Relaxed structures: amorphous Co60Zr20Ta11Cr9

A learned potential made each cell by melting and quenching, and DFT then relaxed it at 0 K.

A cell of the glass, with its volume free (Co59Cr9Ta11Zr20), relaxed in r2SCAN:
99
Lattice="11.1675 0 0 0 11.1675 0 0 0 11.1675" pbc="T T T"
Ta 6.101 7.615 0
Zr 1.44 5.649 0.235
Ta 8.134 5.566 0.211
Co 4.688 2.131 0.346
Cr 0.741 8.325 0.299
Co 3.46 4.133 0.47
Co 3.315 0.135 0.801
Co 7.45 3.014 0.831
Ta 9.101 8.31 0.831
Zr 10.055 3.346 0.922
Zr 8.622 0.371 0.958
Co 4.263 6.412 1.007
Co 10.337 6.053 1.24
Co 0.093 1.54 1.951
Co 2.448 7.481 1.966
Cr 4.158 9.336 1.961
Ta 5.643 0.615 2.078
Co 7.057 6.797 2.126
Cr 6.916 9.354 2.056
Zr 5.734 4.431 2.245
Zr 1.241 10.518 2.2
Co 1.189 3.798 2.351
Co 0.192 8.056 2.394
Zr 3.287 2.358 2.593
Co 8.824 4.791 2.749
Co 2.979 5.255 2.718
Co 9.546 9.772 2.682
Ta 7.802 2.503 3.244
Co 9.236 7.245 3.215
Co 7.656 0.091 3.459
Zr 4.898 7.257 3.577
Co 3.491 11.061 3.734
Co 10.496 3.466 3.782
Co 1.329 1.793 4.009
Zr 0.41 6.064 4.004
Co 2.115 8.56 3.969
Zr 10.038 0.672 4.229
Co 5.567 9.996 4.161
Co 5.463 1.442 4.308
Co 10.912 9.022 4.453
Zr 7.505 5.857 4.629
Ta 8.14 9.004 4.597
Co 2.087 4.162 4.651
Co 4.358 4.758 4.652
Co 2.755 6.403 5.378
Co 8.782 3.045 5.506
Zr 1.619 10.854 5.503
Ta 3.423 2.09 5.572
Ta 6.124 3.368 5.625
Co 6.116 8.412 5.822
Cr 3.679 8.738 5.795
Co 9.821 5.133 5.884
Co 9.839 7.447 5.929
Zr 7.164 0.382 6.006
Zr 0.546 2.807 6.233
Co 10.054 10.082 6.346
Cr 1.101 8.284 6.4
Co 4.506 10.913 6.443
Ta 5.101 6.201 6.609
Co 9.807 1.225 6.801
Co 7.71 7.126 7.025
Co 3.425 4.167 7.092
Co 7.624 4.763 7.061
Co 8.034 9.335 7.23
Co 5.089 1.889 7.463
Zr 0.768 5.849 7.605
Co 7.606 2.324 7.668
Co 3.093 7.329 7.701
Cr 9.606 3.553 7.818
Co 2.387 1.931 7.892
Co 2.787 9.586 7.918
Co 10.192 8.381 8.049
Cr 5.714 4.064 8.226
Co 9.232 5.93 8.318
Zr 0.639 10.922 8.334
Zr 5.518 8.729 8.379
Co 6.321 11.113 8.532
Zr 8.834 0.039 8.79
Co 0.115 2.254 8.963
Co 6.742 6.149 9.014
Co 1.198 8.219 9.083
Zr 3.836 0.335 9.232
Co 1.756 3.951 9.151
Co 3.93 3.079 9.415
Zr 3.941 5.852 9.438
Co 8.253 7.9 9.377
Co 7.898 4.106 9.453
Co 10.638 4.541 9.817
Ta 6.495 1.905 9.935
Co 9.151 2.235 9.948
Cr 10.419 6.955 10.087
Co 10.337 9.526 10.201
Co 7.546 9.712 10.432
Co 5.729 4.42 10.717
Ta 3.279 8.58 10.697
Co 1.547 10.408 10.679
Co 10.83 0.655 10.882
Zr 1.787 2.126 11.043
Cr 5.543 10.388 11.056

A cell of the glass, with its volume free (Co61Cr9Ta11Zr20), relaxed in r2SCAN:
101
Lattice="11.2267 0 0 0 11.2267 0 0 0 11.2267" pbc="T T T"
Ta 4.65 7.287 0.344
Co 2.009 0.446 0.502
Co 4.684 0.378 0.526
Zr 8.954 8.888 0.51
Zr 6.094 4.918 0.632
Co 3.437 9.557 0.675
Co 7.557 0.308 0.784
Ta 2.104 3.066 0.915
Zr 9.203 5.827 0.904
Cr 0.496 9.663 1.005
Cr 2.029 7.679 1.236
Zr 10.407 0.741 1.35
Co 4.527 2.721 1.267
Co 0.84 5.464 1.359
Co 7.055 7.418 1.376
Zr 8.06 2.854 1.615
Co 10.818 3.534 1.701
Co 3.358 5.353 1.808
Co 10.968 7.462 2.147
Zr 5.67 9.49 2.261
Co 8.039 9.984 2.721
Zr 2.821 0.058 2.81
Co 0.971 1.952 2.845
Co 5.599 6.484 2.876
Co 3.706 7.867 2.946
Co 5.573 4.066 3.045
Co 7.833 5.089 2.985
Co 10.254 9.5 3.025
Zr 5.824 1.274 3.109
Co 10.587 5.371 3.278
Co 3.532 2.807 3.438
Cr 1.592 4.226 3.422
Co 1.659 6.668 3.411
Co 9.747 2.797 3.545
Co 1.261 9.084 3.518
Co 8.716 0.717 3.568
Zr 8.304 7.562 3.852
Ta 0.027 0.139 4.289
Co 7.416 3.011 4.368
Cr 3.754 5.537 4.487
Co 10.731 7.508 4.543
Co 4.548 10.046 4.476
Co 6.472 5.324 4.9
Cr 1.93 1.738 5.033
Co 0.113 3.188 5.046
Ta 6.931 10.523 5.017
Co 2.888 8.3 5.076
Co 5.11 3.292 5.206
Zr 5.509 7.739 5.28
Co 9.384 9.776 5.308
Co 4.175 1.122 5.392
Zr 9.217 4.857 5.413
Co 2.404 10.617 5.51
Zr 1.08 5.806 5.825
Zr 9.057 1.653 6.037
Co 2.887 3.628 5.974
Ta 0.625 9.052 6.193
Co 6.295 1.435 6.275
Co 7.028 3.799 6.634
Co 7.535 8.823 6.684
Co 0.416 0.501 6.78
Co 4.948 5.504 6.784
Ta 9.767 7.442 6.932
Cr 3.313 7.413 7.195
Zr 4.667 10.105 7.158
Ta 0.473 3.032 7.404
Ta 7.342 6.265 7.467
Co 9.881 10.349 7.481
Ta 2.717 1.063 7.6
Co 2.739 5.066 7.817
Zr 4.702 3.134 7.941
Co 1.997 9.903 8.049
Cr 9.196 4.063 8.065
Co 5.83 8.03 8.229
Zr 7.564 11.133 8.181
Co 0.067 5.477 8.31
Co 1.242 7.438 8.26
Co 9.871 1.524 8.366
Co 7.372 2.404 8.423
Co 5.187 0.754 8.858
Co 6.427 4.554 9.034
Co 8.222 8.588 8.954
Co 2.093 3.351 9.247
Co 4.802 6.139 9.17
Ta 10.756 8.917 9.242
Co 9.418 6.437 9.419
Cr 3.636 8.39 9.356
Zr 0.613 0.62 9.685
Co 3.355 10.796 9.793
Co 7.161 6.852 10.217
Co 9.329 10.782 10.17
Co 3.452 1.848 10.264
Co 8.17 4.239 10.316
Zr 2.21 5.925 10.293
Co 1.705 9.063 10.331
Cr 8.838 1.873 10.38
Zr 10.857 3.863 10.357
Co 4.126 4.144 10.435
Zr 6.046 9.758 10.385
Ta 6.165 2.14 10.608
Co 11.182 7.157 10.961

A cell of the glass, with its volume free (Co59Cr9Ta11Zr20), relaxed in r2SCAN:
99
Lattice="11.1548 0 0 0 11.1548 0 0 0 11.1548" pbc="T T T"
Co 2.1 4.905 0.368
Zr 1.375 2.383 0.544
Co 10.695 4.351 0.471
Co 4.801 4.787 0.488
Co 8.857 8.204 0.626
Ta 5.561 2.366 0.736
Zr 8.088 3.82 0.829
Co 3.756 9.784 0.793
Zr 3.484 7.067 1.009
Co 10.551 9.736 1.021
Co 7.486 0.832 1.237
Zr 6.665 6.632 1.21
Co 1.532 11.051 1.232
Co 3.621 1.121 1.379
Zr 0.242 6.821 1.366
Ta 9.897 1.134 1.463
Co 7.262 9.549 1.551
Co 9.066 5.876 1.813
Co 1.746 8.672 2.13
Ta 3.345 3.814 2.25
Co 0.677 4.27 2.637
Ta 5.502 11.095 2.623
Co 5.852 4.09 2.699
Co 9.659 3.462 2.768
Co 5.273 8.553 2.783
Co 4.761 6.132 3.019
Co 3.181 10.234 2.976
Co 0.579 1.957 3.108
Co 2.18 5.925 3.106
Co 8.583 10.755 3.09
Zr 9.024 8.098 3.242
Zr 7.436 2.091 3.463
Zr 0.341 10.325 3.465
Cr 2.591 1.125 3.656
Co 4.663 2.221 3.835
Co 10.287 5.597 3.931
Co 0.438 7.673 3.934
Zr 7.659 5.246 4.147
Ta 2.987 7.958 4.188
Co 9.801 1.241 4.265
Co 6.965 9.555 4.325
Co 2.09 3.332 4.599
Cr 10.737 3.433 4.876
Cr 4.597 9.905 4.935
Zr 4.329 4.678 5.093
Cr 5.504 7.461 5.087
Co 9.638 9.814 5.246
Co 5.69 0.744 5.364
Co 2.471 10.617 5.376
Zr 1.229 5.697 5.615
Co 9.934 7.126 5.631
Co 8.555 2.94 5.693
Co 7.759 7.687 5.671
Co 6.197 2.989 5.851
Ta 0.461 0.872 5.956
Zr 8.143 0.307 6.232
Zr 0.712 8.86 6.232
Zr 3.45 1.838 6.498
Co 6.657 5.424 6.534
Co 6.332 9.673 6.609
Co 3.388 8.501 6.694
Co 0.778 3.199 6.777
Zr 9.421 5.163 7.086
Cr 4.434 6.364 7.321
Co 2.732 4.252 7.411
Co 4.284 10.613 7.408
Zr 8.924 8.623 7.736
Co 7.452 3.386 7.812
Cr 6.224 7.655 7.778
Co 10.454 10.7 7.801
Co 2 10.891 7.788
Co 5.082 3.961 7.858
Cr 2.066 6.782 7.909
Zr 9.802 2.039 8.105
Co 10.921 6.985 8.145
Zr 5.892 1.376 8.523
Co 1.416 1.829 8.721
Co 1.244 8.989 8.738
Co 7.352 5.747 8.79
Co 5.972 9.834 8.961
Zr 0.654 4.444 9.185
Ta 3.733 8.458 9.317
Co 8.929 4.028 9.55
Cr 3.41 5.584 9.569
Ta 3.56 3.051 9.789
Co 6.216 4.078 9.897
Co 7.504 7.983 9.909
Ta 3.249 0.237 10.024
Co 5.472 6.614 9.959
Co 10.451 8.663 10.039
Ta 0.235 0.002 10.079
Co 1.291 6.928 10.12
Co 7.698 2.006 10.213
Ta 9.475 6.28 10.154
Zr 8.323 10.651 10.196
Co 10.264 2.265 10.485
Co 5.651 0.074 10.94
Cr 1.658 9.073 11.037
Co 5.689 8.859 11.136

A cell of the glass, with its volume free (Co61Cr9Ta11Zr20), relaxed in r2SCAN:
101
Lattice="11.2324 0 0 0 11.2324 0 0 0 11.2324" pbc="T T T"
Co 11.02 9.216 0.037
Ta 7.104 0.924 0.131
Ta 9.215 3.573 0.181
Co 4.778 0.172 0.561
Co 11.19 6.901 0.585
Co 7.246 9.34 0.583
Zr 4.671 2.863 0.677
Co 2.035 2.004 0.79
Zr 4.725 8.384 0.772
Co 9.309 10.744 0.772
Co 0.337 4.379 0.858
Co 7.259 6.876 1.029
Zr 2.227 10.512 1.137
Co 9.281 5.767 1.177
Ta 11.017 1.634 1.726
Cr 7.159 3.86 1.739
Zr 2.465 6.325 1.67
Co 8.525 1.793 1.904
Cr 5.173 5.893 2.246
Zr 9.513 8.17 2.243
Co 0.987 8.323 2.214
Co 11.078 10.375 2.283
Co 3.836 1.588 2.621
Cr 6.178 1.515 2.681
Zr 1.957 3.635 2.829
Co 9.827 3.658 2.79
Cr 4.718 10.421 2.841
Co 6.478 8.076 2.897
Zr 7.736 10.561 2.856
Cr 11.067 5.78 3.052
Co 1.849 0.899 3.263
Co 4.044 7.926 3.367
Zr 8.023 5.689 3.636
Zr 5.212 3.768 4.028
Co 9.394 1.463 4.082
Co 3.287 5.548 4.062
Co 7.691 2.954 4.161
Co 0 0.08 4.303
Co 1.486 7.193 4.29
Zr 2.246 9.717 4.341
Co 0.384 2.517 4.434
Co 8.25 8.266 4.461
Co 10.901 8.761 4.511
Co 5.735 6.384 4.806
Co 6.836 0.729 4.92
Ta 4.284 0.877 4.963
Co 9.221 10.48 5
Co 2.838 3.053 5.221
Zr 5.842 9.377 5.208
Co 10.171 6.471 5.301
Ta 9.896 3.931 5.453
Cr 1.286 5.093 5.474
Co 1.743 0.93 5.752
Zr 3.656 7.198 6.018
Co 7.597 4.7 6.136
Co 7.386 7.089 6.235
Co 10.599 1.329 6.314
Co 8.399 1.811 6.307
Co 4.267 4.591 6.372
Co 9.453 8.479 6.403
Cr 0.197 10.255 6.626
Co 0.817 3.033 6.85
Ta 0.742 7.669 6.854
Zr 6.116 2.709 7.017
Co 5.602 0.172 7.086
Ta 8.086 10.55 7.158
Zr 3.39 10.336 7.328
Co 5.446 8.388 7.541
Zr 3.217 2.196 7.639
Co 11.16 5.073 7.553
Ta 9.206 6.389 7.89
Co 1.028 0.849 8.11
Zr 2.41 5.179 8.163
Zr 5.968 5.754 8.161
Co 7.737 8.311 8.32
Co 10.004 0.576 8.431
Zr 8.965 3.35 8.369
Co 10.126 9.095 8.488
Co 7.495 1.117 8.76
Ta 3.535 7.836 9.033
Co 4.515 3.746 9.256
Co 0.273 7.341 9.331
Ta 1.192 9.825 9.263
Co 5.231 1.343 9.467
Zr 6.008 10.025 9.463
Zr 0.531 2.859 9.779
Co 8.669 10.374 9.814
Cr 2.754 0.975 10.023
Co 6.818 3.222 10.015
Co 10.418 5.379 10.029
Co 8.047 5.487 10.048
Co 6.235 7.485 10.087
Co 3.525 10.008 10.128
Co 9.378 1.473 10.493
Co 1.555 5.785 10.493
Ta 8.903 7.865 10.493
Co 3.909 6.032 10.613
Co 0.197 0.309 10.768
Co 2.692 3.865 10.771
Co 1.99 8.09 11.014
Cr 5.964 5.214 11.145
